Relaxed structures: F-43m AlSb(110) on Ia-3 In2O3(110)

6 cells of AlSb(110) on 2 of In2O3(110), with [1-1-1] along [001]; the film is strained by −5.0% and −5.0% in the plane and +3.6% along its normal. The learned potential PET-MAD placed the film on the substrate, for up to three pairs of terminations. DFT then relaxed up to 6 Å on each side of the interface, with the rest of the substrate held and the rest of the film rigid, and the same atoms of each slab alone.

The interface (66 Al, 96 In, 144 O and 66 Sb atoms), relaxed in r2SCAN+rVV10:
372
Lattice="5.8603 8.2877 0 -11.7205 8.2877 0 0 0 60.48" pbc="T T F"
O 0.902 1.306 7.774
O -8.47 7.02 7.766
O 0.32 7.02 7.766
O -2.028 9.594 7.774
O -5.127 4.838 7.944
O -6.302 9.345 7.874
O 2.488 9.345 7.874
O -8.057 13.126 7.944
In -3.992 3.086 7.99
O -1.945 3.384 8.02
In -7.1 5.518 8.039
In 1.691 5.518 8.039
In -6.922 11.373 7.99
O -4.875 11.672 8.02
In -1.245 1.299 8.074
O -3.79 7.516 8.063
O 5 7.516 8.063
In -4.175 9.586 8.074
In -10.474 7.495 8.212
In -1.684 7.495 8.212
O 0.865 4.147 9.354
In -7.508 8.443 9.39
In 1.282 8.443 9.39
O -2.065 12.435 9.354
O -8.117 10.607 9.51
O 0.674 10.607 9.51
O -2.239 5.867 9.642
In -4.367 6.233 9.63
O -5.169 14.155 9.642
In -7.297 14.521 9.63
In 1.469 2.082 9.688
In -1.461 10.369 9.688
O -6.5 6.598 9.786
O 2.29 6.598 9.786
In -1.246 4.022 9.938
In -4.176 12.309 9.938
O -9.587 8.3 10.041
O -0.797 8.3 10.041
O -0.659 1.901 10.072
O -3.589 10.189 10.072
In -7.112 5.042 11.275
O -4.901 4.952 11.35
In 1.678 5.042 11.275
O -3.775 7.529 11.334
O 5.016 7.529 11.334
O -6.718 9.045 11.33
O 2.072 9.045 11.33
O -7.832 13.239 11.35
In -1.663 6.976 11.5
In -7.524 11.123 11.537
In 1.266 11.123 11.537
In -4.593 15.264 11.5
O -2.512 3.258 11.602
O -5.442 11.546 11.602
O 1.969 2.919 11.665
O -0.416 5.165 11.651
O -0.962 11.207 11.665
O -3.346 13.452 11.651
In -4.609 9.459 11.761
In 4.182 9.459 11.761
O -6.818 6.181 13.028
O 1.973 6.181 13.028
In -4.592 6.355 13.047
In 4.199 6.355 13.047
O -9.481 8.175 12.964
O -0.69 8.175 12.964
O -0.429 2.224 13.224
O -3.359 10.512 13.224
In -1.465 4.144 13.287
In -7.325 8.288 13.287
In 1.465 8.288 13.287
In -4.395 12.431 13.287
O -2.501 6.064 13.351
O -5.431 14.351 13.351
In -10.059 10.221 13.528
In -1.269 10.221 13.528
O -7.833 10.394 13.547
O 0.957 10.394 13.547
O -5.17 8.401 13.611
O 3.62 8.401 13.611
In -10.059 7.113 14.841
In -1.269 7.113 14.841
O -2.501 3.129 14.918
O -4.903 5.387 14.922
O -5.431 11.416 14.918
O -7.833 13.675 14.922
O -0.429 5.049 14.982
O -3.36 13.336 14.982
In -1.269 1.314 15.082
In -7.129 5.458 15.082
In 1.662 5.458 15.082
In -4.199 9.601 15.082
O 1.973 3.35 15.182
O -7.937 7.533 15.242
O 0.853 7.533 15.242
O -10.867 9.045 15.245
O -2.077 9.045 15.245
O -0.957 11.638 15.182
In -4.592 3.247 15.322
In -7.522 11.534 15.322
In -1.662 4.283 16.636
O -2.24 6.439 16.617
O -5.007 8.286 16.553
O 3.783 8.286 16.553
In -4.592 12.57 16.636
O -5.17 14.727 16.617
O -8.1 10.023 16.812
O 0.69 10.023 16.812
In 1.465 2.072 16.876
O -0.69 2.408 16.94
In -4.395 6.216 16.876
In 4.395 6.216 16.876
In -1.465 10.36 16.876
O -3.62 10.696 16.94
O -6.551 5.992 17.136
O 2.24 5.992 17.136
In -7.129 8.149 17.117
In 1.662 8.149 17.117
O -3.783 4.146 17.2
O -6.714 12.434 17.2
In -1.269 0.897 18.43
In -4.199 9.185 18.43
O 2.077 3.387 18.507
O -0.853 4.899 18.511
O -0.853 11.675 18.507
O -3.783 13.186 18.511
O -10.763 9.082 18.571
O -1.973 9.082 18.571
In -1.662 6.974 18.671
In -7.522 11.118 18.671
In 1.269 11.118 18.671
In -4.592 15.261 18.671
O -3.887 7.044 18.83
O 4.903 7.044 18.83
O -8.361 7.383 18.77
O 0.429 7.383 18.77
O -6.29 9.303 18.834
O 2.501 9.303 18.834
In -7.522 5.319 18.911
In 1.269 5.319 18.911
O -3.62 4.031 20.142
O -6.551 12.319 20.142
O -0.957 2.037 20.205
In 1.269 2.211 20.224
O -3.887 10.325 20.205
In -1.662 10.498 20.224
O -6.29 6.368 20.401
O 2.501 6.368 20.401
In -1.465 4.144 20.465
In -7.325 8.288 20.465
In 1.465 8.288 20.465
O -8.361 10.208 20.529
O 0.429 10.208 20.529
In -4.395 12.431 20.465
In -4.199 6.077 20.706
O -1.973 6.25 20.724
In -7.129 14.364 20.706
O -4.903 14.538 20.724
O 0.69 4.257 20.788
O -2.24 12.545 20.788
In -4.199 2.969 22.019
In -7.129 11.257 22.019
O -8.361 7.272 22.096
O 0.429 7.272 22.096
O -10.763 9.531 22.099
O -1.973 9.531 22.099
O -6.29 9.192 22.159
O 2.501 9.192 22.159
In -1.269 1.314 22.259
In -7.129 5.458 22.259
In 1.662 5.458 22.259
In -4.199 9.601 22.259
O -2.077 3.389 22.419
O -5.007 4.901 22.423
O -3.887 7.494 22.359
O 4.903 7.494 22.359
O -5.007 11.677 22.419
O -7.937 13.189 22.423
In -10.452 7.391 22.5
In -1.662 7.391 22.5
O -2.078 12.406 23.734
O 0.78 4.195 23.764
In -7.494 8.429 23.799
In 1.273 8.425 23.788
O -8.107 10.598 23.793
O 0.716 10.566 23.817
In 1.438 2.1 24.034
O -2.237 5.897 24.028
In -4.386 6.212 24.022
O -6.528 6.555 24.047
O -5.182 14.161 23.984
In 4.373 6.214 24.064
In -1.441 10.351 24.053
O 2.212 6.547 24.205
O -0.725 1.795 24.299
In -1.317 3.986 24.296
O -0.843 8.291 24.323
O -3.599 10.139 24.335
In -4.21 12.28 24.289
O -9.614 8.314 24.394
In -1.271 13.322 25.537
O -4.948 4.899 25.648
O -6.578 9.063 25.609
In 1.583 5.029 25.692
O 2.102 9.009 25.721
In -1.651 7.06 25.839
O 5.072 7.376 25.803
O -3.751 7.515 25.754
In -7.495 11.139 25.801
O -7.927 13.252 25.807
In -4.541 15.254 25.786
O 1.896 2.941 25.943
O -2.542 3.229 25.927
In 1.266 11.106 25.862
O -3.363 13.457 25.978
O -0.522 5.228 26.115
In 4.215 9.33 26.085
In -4.576 9.475 26.079
O -0.924 11.148 26.06
O -5.357 11.595 26.054
O -6.872 6.451 27.041
In -4.839 6.375 27.248
O -0.681 8.335 27.16
O -0.476 2.116 27.348
O -9.692 8.038 27.464
In 1.357 8.138 27.506
In -7.334 14.377 27.514
In -1.431 3.992 27.591
In -7.299 8.4 27.646
O -7.88 10.368 27.642
In -4.103 12.403 27.696
In -10.158 10.249 27.807
O -3.529 10.316 27.788
O 1.626 6.044 27.875
O 3.625 8.037 28.007
In -1.177 10.307 28.036
O -3.168 5.628 28.087
O 1.174 10.275 28.144
O -5.247 14.215 28.078
O -5.133 8.342 28.177
Al -4.084 15.274 28.902
Al -4.099 9.328 29.202
Sb -1.717 12.812 29.382
Al 1.962 5.879 29.64
Al -3.029 5.959 29.815
Al 1.893 10.413 29.76
Sb -7.749 12.492 29.756
Sb -1.855 8.244 30.021
Sb 3.243 8.171 30.095
Al -9.396 10.473 30.238
Sb -1.942 3.692 30.252
Sb -8.096 8.19 30.304
Sb -4.997 10.289 31.721
Sb -4.831 14.421 31.8
Sb -4.922 6.018 31.86
Al -0.969 12.428 31.952
Sb 0.775 6.125 32.063
Al 5.191 8.093 32.084
Sb 0.679 10.37 32.124
Al -6.495 12.449 32.064
Al -6.393 8.123 32.252
Al -0.765 8.229 32.346
Sb 0.842 1.934 32.355
Al -0.634 4.008 32.48
Al -3.76 10.303 34.192
Al -3.79 6.117 34.272
Al 2.2 6.085 34.322
Sb 3.74 8.184 34.318
Al 2.153 10.257 34.323
Sb -7.896 12.338 34.318
Sb -2.171 12.373 34.326
Al -3.753 14.446 34.258
Sb -7.899 8.117 34.397
Sb -2.228 4.074 34.495
Sb -2.245 8.199 34.468
Al -9.39 10.221 34.472
Sb 0.819 1.98 36.611
Al -0.735 4.052 36.611
Sb -5.041 6.124 36.611
Sb 0.82 6.124 36.611
Al -6.595 8.196 36.611
Al -0.735 8.196 36.611
Al 5.125 8.196 36.611
Sb -5.041 10.268 36.611
Sb 0.82 10.268 36.611
Al -6.595 12.34 36.611
Al -0.735 12.34 36.611
Sb -5.041 14.412 36.611
Sb -2.111 4.052 38.871
Al -3.665 6.124 38.871
Al 2.195 6.124 38.871
Sb -7.971 8.196 38.871
Sb -2.111 8.196 38.871
Sb 3.75 8.196 38.871
Al -9.525 10.268 38.871
Al -3.665 10.268 38.871
Al 2.195 10.268 38.871
Sb -7.971 12.34 38.871
Sb -2.111 12.34 38.871
Al -3.665 14.412 38.871
Sb 0.819 1.98 41.13
Al -0.735 4.052 41.13
Sb -5.041 6.124 41.13
Sb 0.82 6.124 41.13
Al -6.595 8.196 41.13
Al -0.735 8.196 41.13
Al 5.125 8.196 41.13
Sb -5.041 10.268 41.13
Sb 0.82 10.268 41.13
Al -6.595 12.34 41.13
Al -0.735 12.34 41.13
Sb -5.041 14.412 41.13
Sb -2.111 4.052 43.389
Al -3.665 6.124 43.389
Al 2.195 6.124 43.389
Sb -7.971 8.196 43.389
Sb -2.111 8.196 43.389
Sb 3.75 8.196 43.389
Al -9.525 10.268 43.389
Al -3.665 10.268 43.389
Al 2.195 10.268 43.389
Sb -7.971 12.34 43.389
Sb -2.111 12.34 43.389
Al -3.665 14.412 43.389
Sb 0.819 1.98 45.648
Al -0.735 4.052 45.648
Sb -5.041 6.124 45.648
Sb 0.82 6.124 45.648
Al -6.595 8.196 45.648
Al -0.735 8.196 45.648
Al 5.125 8.196 45.648
Sb -5.041 10.268 45.648
Sb 0.82 10.268 45.648
Al -6.595 12.34 45.648
Al -0.735 12.34 45.648
Sb -5.041 14.412 45.648
Sb -2.075 4.059 47.942
Al -3.639 6.131 47.861
Al 2.221 6.131 47.861
Sb -7.936 8.203 47.942
Sb -2.075 8.203 47.942
Sb 3.785 8.203 47.942
Al -9.499 10.274 47.861
Al -3.639 10.274 47.861
Al 2.221 10.274 47.861
Sb -7.936 12.347 47.942
Sb -2.075 12.347 47.942
Al -3.639 14.418 47.861
Sb 0.815 1.994 50.084
Sb -5.045 6.138 50.084
Sb 0.815 6.138 50.084
Sb -5.045 10.281 50.084
Sb 0.815 10.281 50.084
Sb -5.045 14.425 50.084
Al -0.77 4.066 50.293
Al -6.63 8.21 50.293
Al -0.77 8.21 50.293
Al 5.09 8.21 50.293
Al -6.63 12.354 50.293
Al -0.77 12.354 50.293
Al -3.127 6.133 51.852
Al 2.733 6.133 51.852
Al -8.988 10.277 51.852
Al -3.127 10.277 51.852
Al 2.733 10.277 51.852
Al -3.127 14.421 51.852
Sb -1.852 4.061 52.74
Sb -7.713 8.205 52.74
Sb -1.852 8.205 52.74
Sb 4.008 8.205 52.74
Sb -7.713 12.349 52.74
Sb -1.852 12.349 52.74

The strained slab of F-43m AlSb(110) alone (66 Al and 66 Sb atoms), relaxed in r2SCAN+rVV10:
132
Lattice="5.8603 8.2877 0 -11.7205 8.2877 0 0 0 38.4" pbc="T T F"
Sb -1.861 4.029 7.577
Sb -7.721 8.172 7.579
Sb -1.861 8.172 7.577
Sb 4 8.174 7.577
Sb -7.721 12.316 7.579
Sb -1.862 12.316 7.578
Al -3.16 6.1 8.441
Al 2.702 6.102 8.441
Al -9.019 10.244 8.442
Al -3.16 10.244 8.441
Al 2.701 10.245 8.441
Al -3.159 14.388 8.443
Al -0.781 4.03 10.034
Al -6.641 8.173 10.035
Al -0.781 8.174 10.034
Al 5.078 8.174 10.034
Al -6.642 12.317 10.035
Al -0.782 12.317 10.034
Sb 0.8 1.958 10.232
Sb -5.06 6.101 10.233
Sb 0.801 6.102 10.232
Sb -5.06 10.245 10.233
Sb 0.8 10.246 10.232
Sb -5.061 14.39 10.233
Sb -2.083 4.028 12.381
Sb -7.943 8.172 12.382
Sb -2.083 8.172 12.381
Sb 3.777 8.172 12.381
Sb -7.943 12.316 12.381
Sb -2.083 12.316 12.381
Al -3.653 6.1 12.466
Al 2.207 6.1 12.466
Al -9.513 10.244 12.466
Al -3.652 10.244 12.466
Al 2.208 10.244 12.466
Al -3.653 14.388 12.466
Sb 0.806 1.953 14.684
Al -0.749 4.025 14.684
Sb -5.055 6.096 14.684
Sb 0.806 6.096 14.684
Al -6.609 8.169 14.684
Al -0.749 8.169 14.684
Al 5.112 8.169 14.684
Sb -5.055 10.24 14.684
Sb 0.806 10.24 14.684
Al -6.609 12.312 14.684
Al -0.749 12.312 14.684
Sb -5.055 14.384 14.684
Sb -2.125 4.024 16.943
Al -3.679 6.097 16.943
Al 2.181 6.097 16.943
Sb -7.985 8.168 16.943
Sb -2.125 8.168 16.943
Sb 3.736 8.168 16.943
Al -9.539 10.241 16.943
Al -3.679 10.241 16.943
Al 2.181 10.241 16.943
Sb -7.985 12.312 16.943
Sb -2.125 12.312 16.943
Al -3.679 14.384 16.943
Sb 0.806 1.953 19.202
Al -0.749 4.025 19.202
Sb -5.055 6.096 19.202
Sb 0.806 6.096 19.202
Al -6.609 8.169 19.202
Al -0.749 8.169 19.202
Al 5.112 8.169 19.202
Sb -5.055 10.24 19.202
Sb 0.806 10.24 19.202
Al -6.609 12.312 19.202
Al -0.749 12.312 19.202
Sb -5.055 14.384 19.202
Sb -2.125 4.024 21.461
Al -3.679 6.097 21.461
Al 2.181 6.097 21.461
Sb -7.985 8.168 21.461
Sb -2.125 8.168 21.461
Sb 3.736 8.168 21.461
Al -9.539 10.241 21.461
Al -3.679 10.241 21.461
Al 2.181 10.241 21.461
Sb -7.985 12.312 21.461
Sb -2.125 12.312 21.461
Al -3.679 14.384 21.461
Sb 0.806 1.953 23.721
Al -0.749 4.025 23.721
Sb -5.055 6.096 23.721
Sb 0.806 6.096 23.721
Al -6.609 8.169 23.721
Al -0.749 8.169 23.721
Al 5.112 8.169 23.721
Sb -5.055 10.24 23.721
Sb 0.806 10.24 23.721
Al -6.609 12.312 23.721
Al -0.749 12.312 23.721
Sb -5.055 14.384 23.721
Al -3.653 6.103 25.934
Al 2.207 6.103 25.934
Al -9.513 10.247 25.934
Al -3.653 10.247 25.934
Al 2.207 10.247 25.934
Al -3.653 14.391 25.934
Sb -2.089 4.031 26.014
Sb -7.949 8.175 26.014
Sb -2.089 8.175 26.014
Sb 3.771 8.175 26.014
Sb -7.949 12.319 26.014
Sb -2.089 12.319 26.014
Sb 0.801 1.966 28.157
Sb -5.059 6.11 28.157
Sb 0.801 6.11 28.157
Sb -5.059 10.254 28.157
Sb 0.801 10.254 28.157
Sb -5.059 14.398 28.157
Al -0.784 4.039 28.365
Al -6.644 8.182 28.365
Al -0.784 8.182 28.365
Al 5.077 8.182 28.365
Al -6.644 12.326 28.365
Al -0.784 12.326 28.365
Al -3.141 6.106 29.924
Al 2.719 6.106 29.924
Al -9.002 10.25 29.924
Al -3.141 10.25 29.924
Al 2.719 10.25 29.924
Al -3.141 14.393 29.924
Sb -1.866 4.034 30.812
Sb -7.726 8.178 30.812
Sb -1.866 8.178 30.812
Sb 3.994 8.178 30.812
Sb -7.726 12.321 30.812
Sb -1.866 12.321 30.812

The interface (66 Al, 96 In, 144 O and 66 Sb atoms), relaxed in r2SCAN+rVV10:
372
Lattice="5.8603 8.2877 0 -11.7205 8.2877 0 0 0 60.48" pbc="T T F"
O -3.553 4.043 7.626
O -6.483 12.331 7.626
O -0.819 2.082 7.684
O -3.749 10.369 7.684
In 1.256 2.319 7.924
O -6.125 6.654 7.855
O 2.666 6.654 7.855
O -8.45 10.033 7.856
O 0.341 10.033 7.856
In -1.674 10.606 7.924
In -1.455 4.167 8.046
In -7.332 8.286 8.038
In 1.458 8.286 8.038
In -4.385 12.454 8.046
O 0.714 4.318 8.138
O -2.216 12.606 8.138
In -4.141 6.015 8.215
O -2.014 6.248 8.158
In -7.071 14.303 8.215
O -4.945 14.536 8.158
In -7.147 11.259 9.367
In 1.644 11.259 9.367
In -7.124 5.467 9.627
In 1.667 5.467 9.627
O -8.372 7.234 9.552
O 0.418 7.234 9.552
O -6.305 9.247 9.611
O 2.485 9.247 9.611
O -10.742 9.484 9.647
O -1.951 9.484 9.647
In -1.257 1.316 9.701
In -4.188 9.604 9.701
O -2.092 3.355 9.932
O -5.062 4.884 9.856
In -1.678 7.342 9.948
O -3.89 7.501 9.85
O 4.901 7.501 9.85
O -5.022 11.643 9.932
O -7.992 13.172 9.856
In -4.608 15.63 9.948
O 0.862 4.142 11.147
O -2.068 12.43 11.147
O -8.1 10.582 11.207
O 0.691 10.582 11.207
In -7.53 8.429 11.284
In 1.261 8.429 11.284
O -2.258 5.861 11.451
In -4.413 6.213 11.511
In 4.378 6.213 11.511
O -6.556 6.554 11.546
O 2.234 6.554 11.546
In -10.249 10.348 11.545
In -1.459 10.348 11.545
O -5.188 14.149 11.451
O -0.678 1.843 11.779
In -1.255 3.996 11.76
O -9.623 8.263 11.832
O -0.832 8.263 11.832
O -3.608 10.131 11.779
In -4.185 12.284 11.76
In -7.129 5.041 13.052
In 1.662 5.041 13.052
O -3.783 7.531 13.129
O 5.007 7.531 13.129
O -6.713 9.043 13.133
O 2.077 9.043 13.133
O -4.903 4.938 13.193
O -7.833 13.225 13.193
In -1.662 6.974 13.293
In -7.522 11.118 13.293
In 1.269 11.118 13.293
In -4.592 15.261 13.293
O -2.501 3.239 13.392
O -5.431 11.527 13.392
In -1.662 1.175 13.533
O 1.973 2.9 13.452
O -0.429 5.159 13.456
In -4.592 9.463 13.533
O -0.957 11.188 13.452
O -3.36 13.447 13.456
O -6.818 6.181 14.827
O 1.973 6.181 14.827
In -4.592 6.355 14.846
In 4.199 6.355 14.846
O -9.481 8.175 14.764
O -0.69 8.175 14.764
O -0.429 2.224 15.023
O -3.359 10.512 15.023
In -1.465 4.144 15.087
In -7.325 8.288 15.087
In 1.465 8.288 15.087
In -4.395 12.431 15.087
O -2.501 6.064 15.151
O -5.431 14.351 15.151
In -10.059 10.221 15.328
In -1.269 10.221 15.328
O -7.833 10.394 15.347
O 0.957 10.394 15.347
O -5.17 8.401 15.41
O 3.62 8.401 15.41
In -10.059 7.113 16.641
In -1.269 7.113 16.641
O -2.501 3.129 16.718
O -4.903 5.387 16.722
O -5.431 11.416 16.718
O -7.833 13.675 16.722
O -0.429 5.049 16.782
O -3.36 13.336 16.782
In -1.269 1.314 16.881
In -7.129 5.458 16.881
In 1.662 5.458 16.881
In -4.199 9.601 16.881
O 1.973 3.35 16.981
O -7.937 7.533 17.041
O 0.853 7.533 17.041
O -10.867 9.045 17.045
O -2.077 9.045 17.045
O -0.957 11.638 16.981
In -4.592 3.247 17.122
In -7.522 11.534 17.122
In -1.662 4.283 18.435
O -2.24 6.439 18.416
O -5.007 8.286 18.352
O 3.783 8.286 18.352
In -4.592 12.57 18.435
O -5.17 14.727 18.416
O -8.1 10.023 18.612
O 0.69 10.023 18.612
In 1.465 2.072 18.676
O -0.69 2.408 18.739
In -4.395 6.216 18.676
In 4.395 6.216 18.676
In -1.465 10.36 18.676
O -3.62 10.696 18.739
O -6.551 5.992 18.935
O 2.24 5.992 18.935
In -7.129 8.149 18.916
In 1.662 8.149 18.916
O -3.783 4.146 18.999
O -6.714 12.434 18.999
In -1.269 0.897 20.229
In -4.199 9.185 20.229
O 2.077 3.387 20.306
O -0.853 4.899 20.31
O -0.853 11.675 20.306
O -3.783 13.186 20.31
O -10.763 9.082 20.37
O -1.973 9.082 20.37
In -1.662 6.974 20.47
In -7.522 11.118 20.47
In 1.269 11.118 20.47
In -4.592 15.261 20.47
O -3.887 7.044 20.63
O 4.903 7.044 20.63
O -8.361 7.383 20.57
O 0.429 7.383 20.57
O -6.29 9.303 20.634
O 2.501 9.303 20.634
In -7.522 5.319 20.711
In 1.269 5.319 20.711
O -3.62 4.031 21.941
O -6.551 12.319 21.941
O -0.957 2.037 22.005
In 1.269 2.211 22.024
O -3.887 10.325 22.005
In -1.662 10.498 22.024
O -6.29 6.368 22.201
O 2.501 6.368 22.201
In -1.465 4.144 22.264
In -7.325 8.288 22.264
In 1.465 8.288 22.264
O -8.361 10.208 22.328
O 0.429 10.208 22.328
In -4.395 12.431 22.264
In -4.199 6.077 22.505
O -1.973 6.25 22.524
In -7.129 14.364 22.505
O -4.903 14.538 22.524
O 0.69 4.257 22.588
O -2.24 12.545 22.588
In -4.164 2.966 23.797
In -7.153 11.258 23.773
O -8.356 7.262 23.943
O 0.409 7.254 23.872
O -6.293 9.198 23.921
O 2.541 9.188 23.935
O -10.73 9.477 23.892
O -2.004 9.589 23.948
In -1.226 1.287 24.012
In -7.149 5.457 24.042
In 1.659 5.441 24.068
In -4.227 9.632 24.064
O -2.064 3.424 24.188
O -5.023 4.878 24.248
O -3.878 7.516 24.182
O 4.936 7.452 24.17
O -7.963 13.196 24.217
In -1.672 7.431 24.274
O -5.039 11.676 24.273
In -4.589 15.634 24.345
In 1.235 8.409 25.485
O -8.209 10.55 25.49
In -7.497 8.418 25.592
O 0.754 10.491 25.595
O -2.226 12.518 25.614
O 0.899 4.201 25.666
In -4.339 6.22 25.794
In -10.254 10.336 25.849
O -2.176 6.027 25.918
In 4.33 6.199 25.867
In -1.474 10.428 25.876
O -0.599 1.94 26.003
In -1.257 4.082 26.023
O -6.476 6.561 25.951
O 2.153 6.651 26.017
O -5.098 14.134 25.974
O -0.834 8.381 26.151
O -3.622 10.143 26.229
In -4.317 12.217 26.189
O -9.604 8.279 26.303
O -6.344 9.381 27.043
O 4.928 7.666 27.183
O -2.63 3.069 27.25
In -7.06 5.037 27.319
O -7.986 13.082 27.304
In -7.485 11.122 27.419
O -4.823 4.928 27.459
In 1.677 5.031 27.537
In -1.7 1.212 27.61
In 1.221 11.04 27.622
In -1.432 7.207 27.747
In -4.734 15.331 27.725
O -0.853 11.257 27.77
O -3.777 7.315 27.902
O -0.524 4.96 27.98
In -4.511 9.328 27.978
O -9.76 11.023 28.049
O -5.527 11.904 28.079
O -2.908 13.949 28.424
O 2.184 9.359 28.603
Al -4.034 5.794 28.777
Sb -1.796 4.514 29.557
Al -9.803 10.218 29.621
Al -5.721 11.563 29.825
Sb -0.003 0.067 29.983
Sb -7.324 9.305 29.967
Al -2.546 13.328 30.026
Sb 1.876 6.321 30.088
Al 2.862 8.69 30.064
Sb -3.245 10.724 30.108
Al -0.649 7.04 30.302
Sb -5.696 4.977 30.66
Sb -6.608 12.924 32.048
Sb 1.251 3.031 32.1
Al -1.155 3.98 32.18
Sb 3.011 10.212 32.243
Al 2.594 5.226 32.328
Sb -0.824 8.754 32.316
Al -3.343 9.379 32.336
Al 0.538 11.063 32.273
Sb -3.016 14.516 32.329
Al -5.495 15.268 32.285
Sb -4.922 7.234 32.374
Al -7.305 8.329 32.395
Al -6.271 11.729 34.445
Sb -1.81 5.253 34.459
Sb 2.095 6.633 34.521
Al 3.399 8.882 34.529
Al -10.224 10.243 34.515
Sb -3.845 10.795 34.524
Al -2.467 13.027 34.488
Al -4.309 6.008 34.607
Al -0.375 7.435 34.567
Sb -7.727 9.575 34.638
Sb 0.011 12.208 34.582
Sb -5.849 16.418 34.606
Sb 1.063 3.237 36.801
Al -1.409 4.012 36.801
Al 2.498 5.393 36.801
Sb -4.798 7.381 36.801
Al -7.269 8.156 36.801
Sb -0.891 8.762 36.801
Al -3.362 9.537 36.801
Sb 3.016 10.144 36.801
Al 0.544 10.918 36.801
Sb -6.751 12.906 36.801
Sb -2.844 14.288 36.801
Al -5.316 15.062 36.801
Sb -1.867 5.309 39.06
Al -4.339 6.084 39.06
Sb 2.039 6.691 39.06
Al -0.432 7.465 39.06
Al 3.475 8.847 39.06
Sb -7.728 9.453 39.06
Al -10.199 10.228 39.06
Sb -3.821 10.834 39.06
Al -6.293 11.609 39.06
Sb 0.086 12.216 39.06
Al -2.386 12.99 39.06
Sb -5.774 16.36 39.06
Sb 1.063 3.237 41.32
Al -1.409 4.012 41.32
Al 2.498 5.393 41.32
Sb -4.798 7.381 41.32
Al -7.269 8.156 41.32
Sb -0.891 8.762 41.32
Al -3.362 9.537 41.32
Sb 3.016 10.144 41.32
Al 0.544 10.918 41.32
Sb -6.751 12.906 41.32
Sb -2.844 14.288 41.32
Al -5.316 15.062 41.32
Sb -1.867 5.309 43.579
Al -4.339 6.084 43.579
Sb 2.039 6.691 43.579
Al -0.432 7.465 43.579
Al 3.475 8.847 43.579
Sb -7.728 9.453 43.579
Al -10.199 10.228 43.579
Sb -3.821 10.834 43.579
Al -6.293 11.609 43.579
Sb 0.086 12.216 43.579
Al -2.386 12.99 43.579
Sb -5.774 16.36 43.579
Sb 1.063 3.237 45.838
Al -1.409 4.012 45.838
Al 2.498 5.393 45.838
Sb -4.798 7.381 45.838
Al -7.269 8.156 45.838
Sb -0.891 8.762 45.838
Al -3.362 9.537 45.838
Sb 3.016 10.144 45.838
Al 0.544 10.918 45.838
Sb -6.751 12.906 45.838
Sb -2.844 14.288 45.838
Al -5.316 15.062 45.838
Sb -1.862 5.274 48.132
Al -4.336 6.057 48.051
Sb 2.045 6.655 48.132
Al -0.43 7.438 48.051
Al 3.477 8.82 48.051
Sb -7.722 9.418 48.132
Al -10.197 10.201 48.051
Sb -3.815 10.799 48.132
Al -6.29 11.582 48.051
Sb 0.092 12.18 48.132
Al -2.383 12.964 48.051
Sb -5.769 16.324 48.132
Sb 1.048 3.237 50.274
Sb -4.812 7.381 50.274
Sb -0.905 8.762 50.274
Sb 3.002 10.144 50.274
Sb -6.765 12.906 50.274
Sb -2.858 14.287 50.274
Al -1.434 4.04 50.483
Al 2.473 5.422 50.483
Al -7.294 8.184 50.483
Al -3.387 9.566 50.483
Al 0.52 10.947 50.483
Al -5.341 15.091 50.483
Al -4.168 5.574 52.042
Al -0.262 6.955 52.042
Al 3.645 8.337 52.042
Al -10.029 9.718 52.042
Al -6.122 11.099 52.042
Al -2.215 12.481 52.042
Sb -1.79 5.063 52.93
Sb 2.117 6.444 52.93
Sb -7.65 9.207 52.93
Sb -3.743 10.588 52.93
Sb 0.164 11.969 52.93
Sb -5.697 16.113 52.93
